Relaxed structures: Pmn21 Cu2HgSiSe4(010) on R-3m Ba2NF(0001)

1 cell of Cu2HgSiSe4(010) on 4 of Ba2NF(0001), with [001] along [1-100]; the film is strained by +4.8% and −0.6% in the plane and −1.5% along its normal. The learned potential PET-MAD placed the film on the substrate, for up to three pairs of terminations. DFT then relaxed up to 6 Å on each side of the interface, with the rest of the substrate held and the rest of the film rigid, and the same atoms of each slab alone.

The interface (32 Ba, 16 Cu, 16 F, 8 Hg, 16 N, 32 Se and 8 Si atoms), relaxed in r2SCAN+rVV10:
128
Lattice="-5.9652 -3.444 0 3.9768 -6.888 0 0 0 64.8" pbc="T T F"
F 1.969 -8.043 6.523
F -0.02 -4.599 6.523
Ba 1.927 -5.778 7.785
Ba -0.062 -2.334 7.785
Ba -1.95 -5.724 7.877
Ba -3.938 -2.28 7.877
N -0.014 -6.891 9.268
N -2.002 -3.446 9.268
N 3.967 -6.882 9.501
N 1.979 -3.438 9.501
Ba 2.016 -8.015 10.843
Ba 0.028 -4.571 10.843
Ba -2.013 -8.046 10.884
Ba -4.001 -4.602 10.884
F -1.988 -5.74 12.745
F 1.988 -5.74 12.745
F -3.977 -2.296 12.745
F 0 -2.296 12.745
Ba 0 -6.888 14.527
Ba -1.988 -3.444 14.527
Ba 1.988 -3.444 14.527
Ba 0 0 14.527
N -1.988 -8.036 16.03
N -3.977 -4.592 16.03
N 0 -4.592 16.03
N -1.988 -1.148 16.03
Ba -1.988 -5.74 17.532
Ba 1.988 -5.74 17.532
Ba -3.977 -2.296 17.532
Ba 0 -2.296 17.532
F 0 -6.888 19.314
F -1.988 -3.444 19.314
F 1.988 -3.444 19.314
F 0 0 19.314
Ba -1.988 -8.036 21.097
Ba -3.977 -4.592 21.097
Ba 0 -4.592 21.097
Ba -1.988 -1.148 21.097
N -1.988 -5.74 22.599
N 1.988 -5.74 22.599
N -3.977 -2.296 22.599
N 0 -2.296 22.599
Ba 0 -6.888 24.101
Ba -1.988 -3.444 24.101
Ba 1.988 -3.444 24.101
Ba 0 0 24.101
F -1.988 -8.036 25.884
F -3.977 -4.592 25.884
F 0 -4.592 25.884
F -1.988 -1.148 25.884
Ba 1.975 -5.764 27.734
Ba -1.987 -5.745 27.683
Ba -3.961 -2.293 27.7
Ba -0.021 -2.308 27.734
N 0.011 -6.888 29.093
N -1.981 -3.432 29.098
N 1.977 -3.456 29.273
N -0.006 -0.009 29.328
Ba -2.014 -8.062 30.7
Ba -4.006 -4.613 30.701
Ba -0.02 -4.611 30.742
Ba -1.973 -1.149 30.812
F 1.99 -5.647 32.067
F 0.087 -2.351 32.069
Se -0.298 -7.276 33.741
Se -2.466 -3.521 33.741
Cu 1.664 -5.984 34.135
Cu -0.367 -2.466 34.137
Se -0.186 -0.115 34.514
Si -4.155 -2.408 34.83
Se 1.37 -3.81 34.998
Hg -2.264 -5.907 35.089
Hg -1.272 -0.744 36.946
Se -3.616 -2.098 37.036
Si 0.821 -4.128 37.209
Se -1.193 -5.292 37.453
Cu -1.256 -7.619 38.177
Cu -3.239 -4.182 38.176
Se 2.516 -5.237 38.286
Se 0.709 -2.105 38.284
Se -0.284 -7.272 40.388
Se -2.453 -3.513 40.388
Cu 1.744 -5.907 40.504
Cu -0.257 -2.443 40.505
Se -0.205 -0.126 41.261
Si -4.162 -2.415 41.48
Se 1.355 -3.822 41.65
Hg -2.264 -5.908 41.673
Se -3.62 -2.099 43.693
Hg -1.276 -0.744 43.669
Si 0.812 -4.135 43.863
Se -1.197 -5.29 44.086
Cu -1.255 -7.609 44.839
Cu -3.229 -4.184 44.84
Se 2.516 -5.237 44.958
Se 0.709 -2.105 44.956
Se -0.284 -7.272 47.06
Se -2.453 -3.513 47.06
Cu 1.744 -5.907 47.176
Cu -0.257 -2.443 47.176
Se -0.205 -0.126 47.932
Si -4.162 -2.415 48.151
Hg -2.264 -5.908 48.344
Se 1.355 -3.822 48.321
Hg -1.276 -0.744 50.341
Se -3.62 -2.099 50.365
Si 0.812 -4.135 50.535
Se -1.197 -5.29 50.758
Cu -1.255 -7.609 51.51
Cu -3.229 -4.184 51.512
Se 2.516 -5.237 51.629
Se 0.709 -2.105 51.627
Se -0.284 -7.272 53.731
Se -2.453 -3.513 53.731
Cu 1.744 -5.907 53.847
Cu -0.257 -2.443 53.848
Se -0.197 -0.124 54.562
Si -4.163 -2.415 54.795
Se 1.332 -3.833 54.968
Hg -2.271 -5.918 55.133
Se -3.581 -2.074 56.984
Hg -1.205 -0.699 57.034
Si 0.853 -4.104 57.212
Cu -1.496 -7.585 57.454
Cu -3.336 -4.402 57.453
Se -1.143 -5.258 57.665
Se 2.544 -5.209 58.275
Se 0.739 -2.091 58.277

The strained slab of Pmn21 Cu2HgSiSe4(010) alone (16 Cu, 8 Hg, 32 Se and 8 Si atoms), relaxed in r2SCAN+rVV10:
64
Lattice="-5.9652 -3.444 0 3.9768 -6.888 0 0 0 38.4" pbc="T T F"
Se -0.225 -7.257 6.933
Se -2.41 -3.471 6.932
Se -0.141 -0.093 7.552
Cu 1.658 -6.11 7.757
Cu -0.475 -2.414 7.759
Si -4.091 -2.373 8.015
Hg -2.138 -5.836 8.178
Se 1.43 -3.779 8.216
Hg -1.242 -0.73 10.079
Se -3.614 -2.099 10.245
Si 0.829 -4.127 10.403
Se -1.178 -5.285 10.647
Cu -1.243 -7.609 11.365
Cu -3.222 -4.179 11.364
Se 2.532 -5.231 11.477
Se 0.726 -2.099 11.476
Se -0.268 -7.266 13.579
Se -2.437 -3.507 13.579
Cu 1.76 -5.901 13.695
Cu -0.241 -2.437 13.696
Se -0.189 -0.12 14.452
Si -4.146 -2.409 14.671
Se 1.371 -3.816 14.841
Hg -2.248 -5.902 14.864
Se -3.603 -2.093 16.884
Hg -1.259 -0.738 16.861
Si 0.828 -4.129 17.054
Se -1.18 -5.284 17.277
Cu -1.239 -7.603 18.03
Cu -3.213 -4.178 18.032
Se 2.532 -5.231 18.149
Se 0.726 -2.099 18.147
Se -0.268 -7.266 20.251
Se -2.437 -3.507 20.251
Cu 1.76 -5.901 20.367
Cu -0.241 -2.437 20.367
Se -0.189 -0.12 21.124
Si -4.146 -2.409 21.343
Hg -2.248 -5.902 21.536
Se 1.371 -3.816 21.512
Hg -1.259 -0.738 23.532
Se -3.603 -2.093 23.556
Si 0.828 -4.129 23.726
Se -1.18 -5.284 23.949
Cu -1.239 -7.603 24.701
Cu -3.213 -4.178 24.703
Se 2.532 -5.231 24.821
Se 0.726 -2.099 24.819
Se -0.268 -7.266 26.923
Se -2.437 -3.507 26.923
Cu 1.76 -5.901 27.039
Cu -0.241 -2.437 27.039
Se -0.181 -0.118 27.754
Si -4.147 -2.409 27.986
Se 1.348 -3.827 28.159
Hg -2.255 -5.912 28.324
Se -3.565 -2.068 30.176
Hg -1.189 -0.693 30.225
Si 0.869 -4.098 30.403
Cu -1.479 -7.579 30.646
Cu -3.32 -4.396 30.644
Se -1.127 -5.253 30.856
Se 2.56 -5.203 31.467
Se 0.756 -2.085 31.469
